Relaxed structures: Tl(0001) on TaN-ended Ta2N(11−21) (ε-Fe2N structure)

The metal film is strained to fit the substrate, and the learned potential PET-MAD placed it. DFT then relaxed the substrate's upper half and the film's two nearest planes, with the rest of the film rigid.

The strained film alone (40 Tl atoms), relaxed in r2SCAN+rVV10:
40
Lattice="7.2167 0 0 -2.8489 14.1494 0 0 0 30.1669" pbc="T T F"
Tl 3.531 1.37 16.221
Tl 1.523 4.221 16.233
Tl 0.993 9.939 16.243
Tl 2.611 12.762 16.215
Tl -0.132 1.458 16.284
Tl 5.015 4.286 16.291
Tl -0.602 7.086 16.296
Tl 2.978 7.136 16.274
Tl 4.614 9.936 16.262
Tl -1.013 12.76 16.275
Tl 1.725 2.04 19.022
Tl 5.293 2.058 19.04
Tl -0.29 4.86 19.017
Tl 3.278 4.9 19.034
Tl 1.259 7.723 19.049
Tl 4.861 7.707 19.039
Tl -0.751 10.543 19.034
Tl 2.848 10.548 19.019
Tl 0.852 13.366 19.031
Tl 4.437 13.373 19.026
Tl 2.056 0.073 21.732
Tl 5.665 0.073 21.732
Tl 0.043 2.903 21.732
Tl 3.652 2.903 21.732
Tl 1.638 5.733 21.732
Tl 5.247 5.733 21.732
Tl -0.375 8.562 21.732
Tl 3.234 8.562 21.732
Tl 1.221 11.392 21.732
Tl 4.829 11.392 21.732
Tl 0.183 1.016 24.49
Tl 3.791 1.016 24.49
Tl 1.778 3.846 24.49
Tl 5.386 3.846 24.49
Tl -0.235 6.676 24.49
Tl 3.373 6.676 24.49
Tl 1.36 9.506 24.49
Tl 4.968 9.506 24.49
Tl -0.653 12.336 24.49
Tl 2.955 12.336 24.49

The substrate's slab alone (24 N and 48 Ta atoms), relaxed in r2SCAN+rVV10:
72
Lattice="7.2167 0 0 -2.8489 14.1494 0 0 0 30.1669" pbc="T T F"
N 6.233 2.823 5.509
N 2.696 5.732 5.5
N 4.808 9.898 5.509
N 1.272 12.807 5.5
N 2.428 1.993 6.25
N -0.888 6.657 6.272
Ta 1.23 6.898 6.319
N 1.003 9.068 6.25
N -2.313 13.731 6.272
Ta -0.195 13.973 6.319
Ta 4.594 2.221 6.433
Ta -0.627 4.531 6.443
Ta 3.169 9.295 6.433
Ta -2.051 11.605 6.443
Ta 0.334 1.699 6.528
Ta -1.09 8.774 6.528
Ta 2.252 4.109 6.603
Ta 4.216 6.408 6.634
Ta 0.828 11.184 6.603
Ta 2.791 13.482 6.634
N 4.171 0.513 7.636
N 2.747 7.588 7.636
Ta 4.566 4.19 8.512
Ta 3.141 11.264 8.512
Ta 2.63 1.798 8.577
Ta -0.744 6.535 8.568
Ta 1.205 8.873 8.577
Ta -2.169 13.609 8.568
N 2.437 3.913 8.749
N 1.012 10.988 8.749
Ta 5.608 1.317 8.951
Ta 0.323 3.675 8.95
Ta 2.253 6.033 8.95
Ta 4.183 8.392 8.951
Ta -1.102 10.75 8.95
Ta 0.828 13.107 8.95
N 2.186 0.202 9.929
N 6.064 4.921 9.909
N 0.762 7.277 9.929
N 4.639 11.996 9.909
Ta 0.672 1.397 10.906
Ta 2.636 3.751 10.883
Ta 4.545 6.093 10.89
Ta -0.752 8.472 10.906
Ta 1.211 10.826 10.883
Ta 3.121 13.168 10.89
N 5.786 1.165 11.14
N 4.362 8.239 11.14
Ta 5.628 3.311 11.245
Ta 4.204 10.386 11.245
Ta 3.678 0.937 11.301
Ta 0.317 5.658 11.281
Ta 2.253 8.011 11.301
Ta -1.107 12.733 11.281
N 2.136 2.181 12.268
N 0.711 9.256 12.268
Ta 6.002 1.037 13.228
Ta 0.628 3.438 13.153
Ta 2.575 5.771 13.171
Ta 4.577 8.111 13.228
Ta -0.796 10.513 13.153
Ta 1.151 12.846 13.171
Ta 1.605 0.533 13.449
Ta 3.693 3.016 13.411
Ta 5.526 5.312 13.439
Ta 0.181 7.608 13.449
Ta 2.268 10.09 13.411
Ta 4.101 12.387 13.439
N 5.766 3.152 13.602
N 0.449 5.518 13.586
N 4.342 10.226 13.602
N -0.975 12.593 13.586

The strained film alone (40 Tl atoms), relaxed in r2SCAN+rVV10:
40
Lattice="7.2167 0 0 -2.8489 14.1494 0 0 0 30.1669" pbc="T T F"
Tl 2.317 0.143 15.809
Tl 5.925 0.143 15.809
Tl 0.304 2.973 15.809
Tl 3.912 2.973 15.809
Tl 1.899 5.803 15.809
Tl 5.508 5.803 15.809
Tl -0.114 8.633 15.809
Tl 3.494 8.633 15.809
Tl -2.127 11.463 15.809
Tl 1.481 11.463 15.809
Tl 0.433 0.645 18.577
Tl 4.041 0.645 18.577
Tl 2.028 3.475 18.577
Tl 5.636 3.474 18.577
Tl 0.015 6.304 18.577
Tl 3.623 6.304 18.577
Tl 1.61 9.134 18.577
Tl 5.218 9.134 18.577
Tl -0.403 11.964 18.577
Tl 3.205 11.964 18.577
Tl 2.234 0.025 21.233
Tl 5.843 0.025 21.233
Tl 0.221 2.855 21.233
Tl 3.83 2.855 21.233
Tl 1.816 5.684 21.233
Tl 5.425 5.684 21.233
Tl -0.197 8.514 21.233
Tl 3.412 8.514 21.233
Tl -2.21 11.344 21.233
Tl 1.399 11.344 21.233
Tl 0.36 0.968 23.991
Tl 3.969 0.968 23.991
Tl 1.956 3.798 23.991
Tl 5.564 3.798 23.991
Tl -0.057 6.628 23.991
Tl 3.551 6.628 23.991
Tl 1.538 9.457 23.991
Tl 5.146 9.457 23.991
Tl -0.475 12.287 23.991
Tl 3.133 12.287 23.991
